Relaxed structures from a DFT study of these cases:
- MoO2Cl2 adsorbed on a full inhibitor layer of ethanol (bound by EtOH → C2H5O* + ½ H2; 5.9 per nm²) on bare Mo(110)
- the reaction MoO2Cl2 → MoO2Cl* + Cl* at a full inhibitor layer of ethanol (bound by EtOH → C2H5O* + ½ H2; 5.9 per nm²) on bare Mo(110)
- the reaction MoO2Cl2 → MoOCl2* + O* at a full inhibitor layer of ethanol (bound by EtOH → C2H5O* + ½ H2; 5.9 per nm²) on bare Mo(110)
- the reaction MoO2Cl2 → MoO2Cl2* (between the inhibitors) at a full inhibitor layer of ethanol (bound by EtOH → C2H5O* + ½ H2; 5.9 per nm²) on bare Mo(110)
- the reaction [C2H5O]* + MoO2Cl2 → Cl* + [C2H5O]MoO2Cl* at a full inhibitor layer of ethanol (bound by EtOH → C2H5O* + ½ H2; 5.9 per nm²) on bare Mo(110)
- MoO2Cl2 adsorbed on a full inhibitor layer of ethanol (bound by EtOH → C2H5O* + ½ H2; 5.9 per nm²), less one molecule per cell, on bare Mo(110)
- the reaction MoO2Cl2 → MoO2Cl* + Cl* at a full inhibitor layer of ethanol (bound by EtOH → C2H5O* + ½ H2; 5.9 per nm²), less one molecule per cell, on bare Mo(110)

They can include metastable forms and reference structures, such as a clean host or a free molecule. Learned potentials proposed many of the starting structures, and made any amorphous part.

A slab (C18Cl2H45Mo89O11), relaxed in r2SCAN+rVV10 with the first 44 atoms held:
165
Lattice="12.9631 0 0 -6.1003 11.8623 0 0 0 27.5" pbc="T T F"
Mo 6.482 0 6
Mo 9.15 0.539 6
Mo 11.819 1.078 6
Mo 1.525 1.618 6
Mo 4.194 2.157 6
Mo 6.863 2.696 6
Mo 9.532 3.235 6
Mo -0.762 3.774 6
Mo 1.906 4.314 6
Mo 4.575 4.853 6
Mo 7.244 5.392 6
Mo -3.05 5.931 6
Mo -0.381 6.47 6
Mo 2.288 7.01 6
Mo 4.957 7.549 6
Mo 7.625 8.088 6
Mo -2.669 8.627 6
Mo 0 9.166 6
Mo 2.669 9.706 6
Mo 5.338 10.245 6
Mo -4.957 10.784 6
Mo -2.288 11.323 6
Mo 0 0 8.223
Mo 2.669 0.539 8.223
Mo 5.338 1.078 8.223
Mo 8.007 1.618 8.223
Mo 10.676 2.157 8.223
Mo 0.381 2.696 8.223
Mo 3.05 3.235 8.223
Mo 5.719 3.774 8.223
Mo 8.388 4.314 8.223
Mo -1.906 4.853 8.223
Mo 0.763 5.392 8.223
Mo 3.431 5.931 8.223
Mo 6.1 6.47 8.223
Mo 8.769 7.01 8.223
Mo -1.525 7.549 8.223
Mo 1.144 8.088 8.223
Mo 3.813 8.627 8.223
Mo 6.482 9.166 8.223
Mo -3.813 9.706 8.223
Mo -1.144 10.245 8.223
Mo 1.525 10.784 8.223
Mo 4.194 11.323 8.223
Mo 6.874 2.698 10.446
Mo 9.542 3.225 10.443
Mo 4.58 4.877 10.441
Mo 7.27 5.407 10.446
Mo -2.687 8.626 10.42
Mo 2.68 9.712 10.425
Mo -4.962 10.769 10.426
Mo 9.175 0.541 10.492
Mo 11.84 1.074 10.467
Mo 1.536 1.606 10.451
Mo 4.191 2.167 10.45
Mo -0.745 3.786 10.465
Mo 1.897 4.307 10.453
Mo 9.908 5.932 10.467
Mo -0.378 6.492 10.461
Mo 2.272 7.004 10.492
Mo 4.945 7.558 10.467
Mo 7.61 8.068 10.497
Mo 0.007 9.167 10.474
Mo 5.327 10.245 10.468
Mo -2.265 11.344 10.47
Mo 0.392 11.857 10.455
Mo 5.751 3.759 12.514
Mo -1.922 4.855 12.497
Mo 0.001 0.11 12.603
Mo 2.549 0.491 12.587
Mo 7.955 1.657 12.559
Mo 0.348 2.8 12.637
Mo 3.16 3.234 12.589
Mo 3.419 5.831 12.588
Mo -1.523 7.543 12.64
Mo 1.198 8.137 12.57
Mo 6.544 9.16 12.582
Mo -3.752 9.768 12.583
Mo -1.215 10.188 12.58
Mo 4.102 11.194 12.632
Mo 5.405 1.113 12.746
Mo 10.727 2.238 12.718
Mo 8.347 4.358 12.716
Mo 6.103 6.37 12.736
Mo 8.852 7.064 12.704
Mo 3.888 8.61 12.662
Mo 1.542 10.832 12.652
Mo 0.827 5.375 12.824
O 11.317 0.513 14.037
O 3.565 1.602 14.059
O 9.039 2.632 14.091
O 4.475 6.904 14.102
O 0.053 7.103 14.079
O 8.078 8.854 14.134
O -0.149 11.301 14.073
O 7.762 5.952 14.156
O 0.617 3.97 14.416
H -1.183 3.34 15.216
H -4.97 10.533 15.302
C 11.7 0.384 15.43
H 9.187 1.108 15.445
H 2.067 1.627 15.45
C 3.16 1.569 15.441
H 6.828 1.958 15.395
C -4.825 9.455 15.443
H 5.385 10.128 15.36
H -0.167 0.433 15.471
C 8.951 2.175 15.458
C -0.331 3.985 15.484
C 4.343 6.465 15.469
C -0.15 7.464 15.459
H -0.388 8.53 15.475
H -2.695 9.458 15.465
C -0.237 11.208 15.512
H -0.737 4.997 15.588
H 5.04 5.634 15.614
C 7.86 6.019 15.587
H 3.334 6.061 15.583
H -2.98 6.269 15.644
H 1.43 9.858 15.623
H 9.463 4.596 15.72
H 3.416 3.665 15.772
H -1.031 6.925 15.822
H -1.045 10.512 15.751
H 5.577 0.328 15.895
H 3.451 0.599 15.857
H 7.629 7.042 15.885
H 1.919 7.717 15.914
H 11.322 1.253 15.975
C 7.586 2.403 16.046
H 9.716 2.691 16.043
H 7.084 5.367 15.997
H 7.299 9.075 16.032
C 5.081 10.958 16.002
H 1.832 11.536 15.991
H 7.36 3.465 16.135
C 9.227 5.602 16.062
C -3.513 9.198 16.142
C 1.072 10.767 16.112
H 3.991 10.962 16.056
C 3.76 2.722 16.205
H 4.851 2.701 16.163
H 3.923 8.426 16.25
H 1.292 6.096 16.262
C 1.062 7.161 16.294
C 4.596 7.588 16.439
H 5.62 7.953 16.354
H -3.397 8.156 16.434
H 0.566 2.471 16.738
C 0.288 3.525 16.783
H 7.537 1.946 17.036
H 1.184 4.103 17.017
H -3.45 9.818 17.04
H 5.472 10.805 17.01
H 9.284 5.613 17.152
H 0.961 10.58 17.183
H 3.447 2.682 17.251
H 0.889 7.452 17.332
H 4.438 7.242 17.463
H -0.429 3.646 17.596
O 9.307 0.483 18.218
O 10.287 3.129 18.378
Cl 12.454 0.769 19.122
Mo 10.302 1.571 19.072
Cl 9.714 1.653 21.273

A slab (C18Cl2H45Mo89O11), relaxed in r2SCAN+rVV10 with the first 44 atoms held:
165
Lattice="12.9631 0 0 -6.1003 11.8623 0 0 0 27.5" pbc="T T F"
Mo 6.482 0 6
Mo 9.15 0.539 6
Mo 11.819 1.078 6
Mo 1.525 1.618 6
Mo 4.194 2.157 6
Mo 6.863 2.696 6
Mo 9.532 3.235 6
Mo -0.762 3.774 6
Mo 1.906 4.314 6
Mo 4.575 4.853 6
Mo 7.244 5.392 6
Mo -3.05 5.931 6
Mo -0.381 6.47 6
Mo 2.288 7.01 6
Mo 4.957 7.549 6
Mo 7.625 8.088 6
Mo -2.669 8.627 6
Mo 0 9.166 6
Mo 2.669 9.706 6
Mo 5.338 10.245 6
Mo -4.957 10.784 6
Mo -2.288 11.323 6
Mo 0 0 8.223
Mo 2.669 0.539 8.223
Mo 5.338 1.078 8.223
Mo 8.007 1.618 8.223
Mo 10.676 2.157 8.223
Mo 0.381 2.696 8.223
Mo 3.05 3.235 8.223
Mo 5.719 3.774 8.223
Mo 8.388 4.314 8.223
Mo -1.906 4.853 8.223
Mo 0.763 5.392 8.223
Mo 3.431 5.931 8.223
Mo 6.1 6.47 8.223
Mo 8.769 7.01 8.223
Mo -1.525 7.549 8.223
Mo 1.144 8.088 8.223
Mo 3.813 8.627 8.223
Mo 6.482 9.166 8.223
Mo -3.813 9.706 8.223
Mo -1.144 10.245 8.223
Mo 1.525 10.784 8.223
Mo 4.194 11.323 8.223
Mo 4.193 2.166 10.449
Mo 1.914 4.314 10.423
Mo -2.685 8.628 10.423
Mo 2.678 9.713 10.419
Mo -4.963 10.766 10.429
Mo 9.174 0.547 10.487
Mo 11.836 1.078 10.483
Mo 1.545 1.615 10.451
Mo 6.871 2.696 10.451
Mo 9.543 3.232 10.459
Mo -0.76 3.772 10.458
Mo 4.58 4.867 10.453
Mo 7.266 5.403 10.45
Mo 9.896 5.942 10.458
Mo -0.386 6.479 10.457
Mo 2.281 7.014 10.483
Mo 4.941 7.558 10.462
Mo 7.609 8.074 10.496
Mo 0.005 9.169 10.472
Mo 5.321 10.25 10.464
Mo -2.27 11.34 10.476
Mo 0.391 11.858 10.455
Mo 5.725 3.731 12.516
Mo -0.005 0.093 12.598
Mo 2.546 0.49 12.583
Mo 7.972 1.659 12.558
Mo 0.408 2.879 12.601
Mo 3.086 3.251 12.645
Mo -1.839 4.79 12.564
Mo 3.445 5.843 12.601
Mo 8.855 7.029 12.648
Mo -1.51 7.494 12.619
Mo 1.201 8.164 12.579
Mo 6.541 9.168 12.598
Mo -3.758 9.757 12.603
Mo -1.221 10.199 12.579
Mo 4.107 11.217 12.614
Mo 8.398 4.323 12.704
Mo 0.832 5.471 12.682
Mo 6.093 6.415 12.705
Mo 3.888 8.606 12.654
Mo 1.525 10.825 12.652
Mo 5.379 1.12 12.752
Mo 10.647 2.189 12.81
O 11.345 0.48 14.041
O 3.564 1.589 14.074
O -1.108 3.4 14.132
O 7.726 5.949 14.099
O 4.466 6.921 14.125
O 0.058 7.107 14.079
O -0.148 11.301 14.085
O 8.953 2.62 14.174
O 8.027 8.922 14.179
H 6.615 1.967 15.321
H -4.907 10.646 15.297
H 2.051 1.484 15.442
C 3.145 1.482 15.449
H 5.291 10.065 15.361
C 11.58 0.322 15.462
H 8.943 1.043 15.474
C 8.743 2.116 15.509
C -1.029 3.816 15.516
H -1.103 4.906 15.522
H 3.233 6.086 15.535
C 7.729 6.061 15.531
C 4.257 6.465 15.476
C -0.215 7.403 15.462
H -0.423 8.474 15.524
H -2.745 9.33 15.532
C -4.863 9.561 15.466
C -0.284 11.135 15.515
H 12.662 0.352 15.62
H 1.109 3.72 15.604
H 4.923 5.612 15.641
H 1.413 9.815 15.555
H -3.111 6.226 15.693
H -1.134 6.877 15.736
H -1.114 10.445 15.685
H 3.472 0.511 15.832
H 3.373 3.579 15.83
H 9.243 4.582 15.847
H 7.507 7.101 15.772
H 3.81 10.886 15.849
H 5.535 0.238 15.94
H 6.909 5.441 15.907
H 11.147 1.185 15.973
C 7.352 2.383 16.014
H 11.068 3.428 16.047
H 7.216 9.273 16.045
C 4.896 10.892 15.955
H 7.157 3.453 16.096
C 9.045 5.619 16.107
H 1.813 7.594 16.123
C 0.99 10.633 16.149
H 9.47 2.577 16.179
C 0.246 3.376 16.182
C -3.597 9.2 16.205
H 1.735 11.421 16.229
H 0.295 2.294 16.281
C 3.675 2.627 16.276
H 4.764 2.611 16.335
H 1.151 5.954 16.27
H 3.831 8.413 16.278
C 0.922 7.016 16.366
H 5.52 7.923 16.436
C 4.49 7.566 16.476
H -3.602 8.165 16.547
H 7.236 1.927 17
H 5.144 10.741 17.007
H -3.474 9.849 17.076
H 0.288 3.8 17.188
H 9.046 5.703 17.196
H 0.788 10.268 17.16
H 3.269 2.571 17.289
H 0.654 7.218 17.406
H 4.29 7.201 17.486
O 9.4 0.643 18.213
O 10.566 3.219 18.352
Cl -0.325 0.699 18.82
Mo 10.541 1.639 18.995
Cl 10.196 1.672 21.251

A slab (C18H45Mo88O9), relaxed in r2SCAN+rVV10 with the first 44 atoms held:
160
Lattice="12.9631 0 0 -6.1003 11.8623 0 0 0 25" pbc="T T F"
Mo 6.482 0 6
Mo 9.15 0.539 6
Mo 11.819 1.078 6
Mo 1.525 1.618 6
Mo 4.194 2.157 6
Mo 6.863 2.696 6
Mo 9.532 3.235 6
Mo -0.762 3.774 6
Mo 1.906 4.314 6
Mo 4.575 4.853 6
Mo 7.244 5.392 6
Mo -3.05 5.931 6
Mo -0.381 6.47 6
Mo 2.288 7.01 6
Mo 4.957 7.549 6
Mo 7.625 8.088 6
Mo -2.669 8.627 6
Mo 0 9.166 6
Mo 2.669 9.706 6
Mo 5.338 10.245 6
Mo -4.957 10.784 6
Mo -2.288 11.323 6
Mo 0 0 8.223
Mo 2.669 0.539 8.223
Mo 5.338 1.078 8.223
Mo 8.007 1.618 8.223
Mo 10.676 2.157 8.223
Mo 0.381 2.696 8.223
Mo 3.05 3.235 8.223
Mo 5.719 3.774 8.223
Mo 8.388 4.314 8.223
Mo -1.906 4.853 8.223
Mo 0.763 5.392 8.223
Mo 3.431 5.931 8.223
Mo 6.1 6.47 8.223
Mo 8.769 7.01 8.223
Mo -1.525 7.549 8.223
Mo 1.144 8.088 8.223
Mo 3.813 8.627 8.223
Mo 6.482 9.166 8.223
Mo -3.813 9.706 8.223
Mo -1.144 10.245 8.223
Mo 1.525 10.784 8.223
Mo 4.194 11.323 8.223
Mo 4.192 2.165 10.449
Mo 6.868 2.696 10.448
Mo 1.913 4.314 10.424
Mo 7.264 5.4 10.447
Mo -2.682 8.63 10.419
Mo 2.677 9.715 10.425
Mo -4.965 10.764 10.431
Mo 9.175 0.549 10.489
Mo 11.833 1.078 10.484
Mo 1.542 1.615 10.451
Mo 9.541 3.232 10.462
Mo -0.761 3.771 10.455
Mo 4.579 4.868 10.451
Mo 9.897 5.942 10.457
Mo -0.384 6.478 10.452
Mo 2.283 7.015 10.482
Mo 4.944 7.558 10.463
Mo 7.612 8.077 10.492
Mo 0.007 9.169 10.472
Mo 5.321 10.251 10.466
Mo -2.273 11.336 10.479
Mo 0.39 11.86 10.455
Mo 5.723 3.731 12.514
Mo -0.008 0.094 12.599
Mo 2.541 0.483 12.586
Mo 7.975 1.663 12.564
Mo 0.405 2.876 12.601
Mo 3.09 3.25 12.643
Mo -1.835 4.78 12.56
Mo 3.447 5.842 12.603
Mo 8.869 7.024 12.614
Mo -1.506 7.49 12.612
Mo 1.201 8.16 12.579
Mo 6.544 9.174 12.606
Mo -3.767 9.755 12.619
Mo -1.228 10.194 12.581
Mo 4.103 11.217 12.627
Mo 8.384 4.322 12.689
Mo 0.832 5.469 12.674
Mo 6.089 6.43 12.696
Mo 3.887 8.615 12.658
Mo 1.522 10.834 12.655
Mo 5.382 1.121 12.753
Mo 10.644 2.199 12.819
O 11.341 0.488 14.064
O 3.563 1.582 14.081
O 7.734 5.972 14.086
O 4.466 6.918 14.134
O 0.06 7.111 14.093
O -0.161 11.298 14.094
O 8.954 2.62 14.209
O -1.106 3.402 14.17
O 7.997 8.98 14.224
H 6.615 2.01 15.321
H -4.923 10.716 15.32
H 2.049 1.49 15.438
C 3.143 1.485 15.447
C 11.597 0.384 15.473
H 8.927 1.044 15.498
C 8.738 2.122 15.53
C -1.022 3.834 15.536
H -1.11 4.923 15.539
C 7.732 6.093 15.507
C 4.259 6.476 15.482
C -0.216 7.423 15.462
H -0.443 8.491 15.512
H -2.768 9.394 15.543
C -4.886 9.629 15.491
H 5.265 10.127 15.473
C -0.296 11.149 15.516
H 12.684 0.396 15.611
H 1.116 3.754 15.585
H 3.234 6.101 15.552
H 1.388 9.811 15.566
H 4.922 5.623 15.659
H -3.109 6.273 15.674
H -1.128 6.89 15.749
H 7.511 7.135 15.748
H -1.127 10.465 15.704
H 3.465 0.517 15.842
H 3.373 3.585 15.816
H 9.257 4.625 15.808
H 5.532 0.257 15.937
H 6.915 5.472 15.89
H 11.192 1.273 15.961
C 7.346 2.404 16.033
H 3.817 10.987 15.96
C 4.905 10.985 16.041
H 11.083 3.439 16.083
H 7.166 3.476 16.123
C 9.052 5.658 16.086
H 1.815 7.639 16.107
H 7.199 9.349 16.085
C 0.979 10.643 16.148
H 9.473 2.574 16.206
C 0.27 3.422 16.196
C -3.613 9.268 16.225
H 1.733 11.427 16.176
H 0.335 2.342 16.315
C 3.675 2.637 16.268
H 4.764 2.622 16.318
H 1.163 6.004 16.303
H 3.843 8.437 16.252
C 0.927 7.067 16.374
H 5.53 7.941 16.42
C 4.498 7.59 16.469
H -3.617 8.233 16.565
H 7.197 1.939 17.012
H -3.478 9.919 17.093
H 5.186 10.869 17.092
H 0.342 3.884 17.185
H 9.046 5.743 17.176
H 0.79 10.305 17.171
H 3.276 2.587 17.285
H 0.662 7.298 17.409
H 4.295 7.242 17.485

A slab (C18Cl2H45Mo89O11, net moment 0.7 μB), relaxed in r2SCAN+rVV10 with the first 44 atoms held:
165
Lattice="12.9631 0 0 -6.1003 11.8623 0 0 0 27.5" pbc="T T F"
Mo 6.482 0 6
Mo 9.15 0.539 6
Mo 11.819 1.078 6
Mo 1.525 1.618 6
Mo 4.194 2.157 6
Mo 6.863 2.696 6
Mo 9.532 3.235 6
Mo -0.762 3.774 6
Mo 1.906 4.314 6
Mo 4.575 4.853 6
Mo 7.244 5.392 6
Mo -3.05 5.931 6
Mo -0.381 6.47 6
Mo 2.288 7.01 6
Mo 4.957 7.549 6
Mo 7.625 8.088 6
Mo -2.669 8.627 6
Mo 0 9.166 6
Mo 2.669 9.706 6
Mo 5.338 10.245 6
Mo -4.957 10.784 6
Mo -2.288 11.323 6
Mo 0 0 8.223
Mo 2.669 0.539 8.223
Mo 5.338 1.078 8.223
Mo 8.007 1.618 8.223
Mo 10.676 2.157 8.223
Mo 0.381 2.696 8.223
Mo 3.05 3.235 8.223
Mo 5.719 3.774 8.223
Mo 8.388 4.314 8.223
Mo -1.906 4.853 8.223
Mo 0.763 5.392 8.223
Mo 3.431 5.931 8.223
Mo 6.1 6.47 8.223
Mo 8.769 7.01 8.223
Mo -1.525 7.549 8.223
Mo 1.144 8.088 8.223
Mo 3.813 8.627 8.223
Mo 6.482 9.166 8.223
Mo -3.813 9.706 8.223
Mo -1.144 10.245 8.223
Mo 1.525 10.784 8.223
Mo 4.194 11.323 8.223
Mo 6.874 2.698 10.447
Mo 9.541 3.226 10.443
Mo 4.58 4.876 10.441
Mo 7.27 5.408 10.445
Mo -2.688 8.626 10.42
Mo 2.679 9.712 10.423
Mo -4.962 10.769 10.426
Mo 9.175 0.54 10.493
Mo 11.839 1.074 10.467
Mo 1.536 1.606 10.451
Mo 4.191 2.167 10.45
Mo -0.745 3.787 10.466
Mo 1.897 4.307 10.453
Mo 9.908 5.932 10.467
Mo -0.378 6.492 10.461
Mo 2.273 7.004 10.492
Mo 4.945 7.558 10.467
Mo 7.609 8.069 10.498
Mo 0.008 9.167 10.474
Mo 5.327 10.245 10.467
Mo -2.265 11.344 10.47
Mo 0.392 11.857 10.455
Mo 5.75 3.759 12.513
Mo -1.921 4.855 12.497
Mo 0 0.11 12.602
Mo 2.548 0.489 12.587
Mo 7.955 1.657 12.558
Mo 0.347 2.799 12.638
Mo 3.159 3.234 12.589
Mo 3.42 5.832 12.588
Mo -1.522 7.543 12.638
Mo 1.198 8.136 12.57
Mo 6.543 9.16 12.583
Mo -3.752 9.768 12.582
Mo -1.215 10.188 12.58
Mo 4.102 11.194 12.632
Mo 5.404 1.113 12.746
Mo 10.726 2.239 12.718
Mo 8.347 4.358 12.716
Mo 6.104 6.37 12.736
Mo 8.853 7.064 12.705
Mo 3.886 8.611 12.662
Mo 1.542 10.832 12.652
Mo 0.827 5.375 12.825
O 11.318 0.514 14.032
O 3.564 1.602 14.057
O 9.038 2.635 14.086
O 4.476 6.906 14.1
O 0.051 7.102 14.077
O 8.077 8.854 14.13
O -0.149 11.301 14.07
O 7.761 5.951 14.155
O 0.617 3.97 14.412
H -1.178 3.335 15.22
H -4.969 10.534 15.298
C 11.699 0.386 15.428
H 9.183 1.11 15.44
H 2.068 1.625 15.45
C 3.16 1.568 15.44
H 6.823 1.963 15.387
C -4.824 9.456 15.441
H 5.393 10.128 15.357
H -0.168 0.437 15.47
C 8.947 2.176 15.455
C -0.327 3.983 15.486
C 4.342 6.468 15.468
C -0.153 7.461 15.459
H -0.392 8.527 15.474
H -2.694 9.459 15.462
C -0.235 11.208 15.512
H -0.736 4.994 15.588
H 5.038 5.636 15.613
C 7.861 6.019 15.588
H 3.333 6.065 15.58
H -2.98 6.269 15.644
H 1.431 9.856 15.62
H 9.463 4.595 15.719
H -1.044 10.513 15.75
H 3.413 3.665 15.773
H -1.033 6.922 15.821
H 5.581 0.328 15.894
H 3.453 0.599 15.856
H 7.63 7.043 15.883
H 1.916 7.717 15.917
H 11.317 1.253 15.972
C 7.581 2.404 16.04
H 9.71 2.691 16.042
H 7.083 5.369 15.999
H 7.298 9.08 16.03
H 3.992 10.96 16.048
C 5.082 10.958 15.997
H 1.835 11.533 15.993
H 7.358 3.466 16.135
C 9.227 5.601 16.06
C -3.513 9.199 16.138
C 1.074 10.765 16.11
C 3.759 2.723 16.204
H 4.85 2.703 16.163
H 1.29 6.095 16.264
C 1.058 7.16 16.294
H 3.923 8.429 16.252
C 4.595 7.59 16.438
H 5.619 7.955 16.355
H -3.395 8.157 16.431
H 0.575 2.472 16.739
C 0.297 3.526 16.782
H 7.533 1.942 17.028
H 1.192 4.105 17.013
H -3.449 9.818 17.037
H 5.468 10.81 17.007
H 3.446 2.681 17.25
H 9.285 5.608 17.151
H 0.963 10.578 17.18
H 0.882 7.45 17.332
H 4.438 7.242 17.462
H -0.419 3.646 17.596
O 9.297 0.484 18.168
O 10.305 3.152 18.32
Mo 10.299 1.585 19.008
Cl 12.458 0.76 19.079
Cl 9.776 1.651 21.237

A slab (C18Cl2H45Mo89O11), relaxed in r2SCAN+rVV10 with the first 44 atoms held:
165
Lattice="12.9631 0 0 -6.1003 11.8623 0 0 0 27.5" pbc="T T F"
Mo 6.482 0 6
Mo 9.15 0.539 6
Mo 11.819 1.078 6
Mo 1.525 1.618 6
Mo 4.194 2.157 6
Mo 6.863 2.696 6
Mo 9.532 3.235 6
Mo -0.762 3.774 6
Mo 1.906 4.314 6
Mo 4.575 4.853 6
Mo 7.244 5.392 6
Mo -3.05 5.931 6
Mo -0.381 6.47 6
Mo 2.288 7.01 6
Mo 4.957 7.549 6
Mo 7.625 8.088 6
Mo -2.669 8.627 6
Mo 0 9.166 6
Mo 2.669 9.706 6
Mo 5.338 10.245 6
Mo -4.957 10.784 6
Mo -2.288 11.323 6
Mo 0 0 8.223
Mo 2.669 0.539 8.223
Mo 5.338 1.078 8.223
Mo 8.007 1.618 8.223
Mo 10.676 2.157 8.223
Mo 0.381 2.696 8.223
Mo 3.05 3.235 8.223
Mo 5.719 3.774 8.223
Mo 8.388 4.314 8.223
Mo -1.906 4.853 8.223
Mo 0.763 5.392 8.223
Mo 3.431 5.931 8.223
Mo 6.1 6.47 8.223
Mo 8.769 7.01 8.223
Mo -1.525 7.549 8.223
Mo 1.144 8.088 8.223
Mo 3.813 8.627 8.223
Mo 6.482 9.166 8.223
Mo -3.813 9.706 8.223
Mo -1.144 10.245 8.223
Mo 1.525 10.784 8.223
Mo 4.194 11.323 8.223
Mo 9.159 0.541 10.434
Mo 11.817 1.05 10.429
Mo 1.512 1.606 10.414
Mo 6.892 2.669 10.428
Mo 9.55 3.224 10.429
Mo -0.757 3.786 10.444
Mo 1.89 4.355 10.432
Mo 4.56 4.861 10.408
Mo 9.888 5.915 10.445
Mo 2.669 9.713 10.43
Mo 4.203 2.148 10.461
Mo 7.251 5.391 10.51
Mo -0.39 6.476 10.5
Mo 2.256 7.013 10.471
Mo 4.944 7.528 10.514
Mo 7.595 8.065 10.534
Mo -2.674 8.636 10.454
Mo 0.004 9.16 10.504
Mo 5.326 10.234 10.471
Mo -4.964 10.775 10.455
Mo -2.276 11.341 10.457
Mo 0.37 11.828 10.46
Mo 0.3 2.646 12.501
Mo 2.913 3.22 12.542
Mo -3.764 9.737 12.55
Mo 0.067 0.037 12.613
Mo 2.651 0.426 12.628
Mo 7.974 1.558 12.556
Mo 10.604 2.194 12.571
Mo 5.68 3.738 12.576
Mo -1.918 4.777 12.622
Mo -1.631 7.507 12.573
Mo 3.812 8.515 12.614
Mo 1.632 10.846 12.562
Mo 4.243 11.229 12.584
Mo 5.379 1.128 12.7
Mo 8.446 4.37 12.675
Mo 8.814 7.014 12.711
Mo 1.215 8.185 12.662
Mo 6.466 9.194 12.737
Mo -1.207 10.297 12.74
Mo 0.638 5.419 12.795
Mo 3.353 5.842 12.759
Mo 5.878 6.313 12.85
O 0.014 7.138 14.022
O 8.173 8.673 14.039
O 8.997 2.502 14.146
O 7.739 5.856 14.113
O 0.545 9.87 14.095
O 4.215 0.121 14.18
O 5.641 2.606 14.234
O 5.385 8.046 14.181
O 5.801 11.069 14.212
O -0.64 4.691 14.395
O 3.006 2.994 14.489
H 0.27 2.8 14.636
Mo 4.416 4.131 14.746
H -1.455 2.942 15.074
C -0.498 3.479 15.099
Cl 2.648 5.813 15.14
H 11.559 0.955 15.212
H 3.628 8.191 15.213
H -1.075 8.359 15.224
H 9.102 0.824 15.286
H -1.467 6.635 15.31
C -0.651 7.355 15.285
H -5.146 10.166 15.347
H 2.78 10.545 15.274
C 4.687 8.387 15.406
C 8.114 9.122 15.4
C 0.669 10.403 15.43
H 0.441 11.469 15.36
C 5.439 11.748 15.431
C 9.008 1.896 15.458
H 9.479 4.355 15.548
C 7.806 5.714 15.542
H 4.813 9.456 15.547
C 4.151 0.381 15.606
H -2.758 9.511 15.622
H 4.406 11.477 15.646
H 2.258 1.414 15.689
H 4.737 1.278 15.809
H 6.883 1.848 15.819
H 7.046 4.983 15.824
H -3.045 6.035 15.791
H -3.933 11.512 15.81
H 7.311 8.574 15.888
H 9.912 2.242 15.975
C 9.168 5.284 16.024
H 7.522 6.667 15.985
C 2.042 10.233 16.018
C 2.738 0.527 16.098
C -3.552 8.975 16.147
H -0.086 9.922 16.06
H -1.485 11.399 16.114
C 7.799 2.161 16.314
H -3.26 7.932 16.254
H 2.263 9.205 16.294
C -0.052 3.66 16.535
H 5.114 6.545 16.464
C 0.181 7.207 16.534
H 1.075 7.822 16.506
H 7.684 3.207 16.581
H 0.951 4.085 16.58
C 5.08 7.617 16.642
H -5.686 11.828 16.597
H 0.479 6.179 16.702
C 6.253 11.475 16.678
H 2.136 10.859 16.909
H -0.03 2.685 17.029
H 6.252 10.422 16.961
Cl 5.015 4.078 17.077
H -0.752 4.304 17.071
H 9.139 5.137 17.107
H 6.03 7.933 17.075
H -3.663 9.408 17.145
H 2.746 0.6 17.19
H 7.914 1.598 17.246
H -0.435 7.535 17.378
H 4.308 7.784 17.399
H 11.877 0.169 17.491
